Monoclinic Tl4CdHgS4 from first principles

This crystal was modelled from Tl2HgSe2 (Pbam; itself a constructed crystal) by replacing 50% of the Hg by Cd in an ordered pattern, then replacing Se by S.

Structure relaxed by PBEsol in the program VASP. Relaxed separately: the machine-learned potential PET-OMAD-S and r2SCAN (VASP).

Computing times, on virtual CPUs of a shared Intel Xeon server
Method | k-points | One run
PBEsol (VASP) | 4×2×6 | 2.3 min on 1 CPU
r2SCAN (VASP) | 4×2×6 | 3.3 min on 4 CPUs
PET-OMAD-S | n/a | under 1 s on 1 CPU
One run is the wall time to compute the 10-atom cell from scratch, at fixed geometry with those k-points, plus any analysis of its bands, orbitals and charges, which differs between methods.

Spin-orbit coupling is left out of the properties listed below, though the crystal holds Hg and Tl. The formation energy's elemental references include the S8 molecule. Optical values are for the mean permittivity over polarisations, from direct transitions, broadened by 0.1 eV or more, and lack excitons, local fields and phonons. They have a k-mesh of their own (6×4×8), which can leave them a few per cent off. The onset of absorption is not the band gap. In tests on known crystals, it was typically 23% too low in PBEsol and 8% too low in r2SCAN. In tests on transparent crystals, the index at 589 nm was typically 11% too high in PBEsol and 6% too high in r2SCAN.

Property | Method and value
Band gap (eV) | PBEsol gives 0.60, r2SCAN gives 1.19
Formation energy (eV/atom) | PBEsol gives −0.243, PET-OMAD-S gives −0.259, r2SCAN gives −0.362
Volume per atom (Å³) | PBEsol gives 26.58, PET-OMAD-S gives 26.31, r2SCAN gives 28.57
Onset of strong absorption (10 per μm), in eV | PBEsol gives 1.72, r2SCAN gives 2.22
Reflectance at 589 nm (%) | PBEsol gives 40.7, r2SCAN gives 31.7
Refractive index at 589 nm | PBEsol gives 4.29, r2SCAN gives 3.53

In PBEsol the gap is indirect; the valence edge is mainly S p; the conduction edge is mainly Tl p and Cd p.

At 0 K, PBEsol finds no imaginary vibration at the zone centre.

{"space_group": "P2/m (No. 10)", "abc_angstrom": [5.97, 3.897, 11.423], "angles": [90, 91.02, 90], "sites": [["S", "2n", 0.2739, 0.5, 0.3301], ["S", "2n", 0.7705, 0.5, 0.1664], ["Cd", "1b", 0, 0.5, 0], ["Hg", "1h", 0.5, 0.5, 0.5], ["Tl", "2m", 0.0923, 0, 0.6406], ["Tl", "2m", 0.4073, 0, 0.1392]]}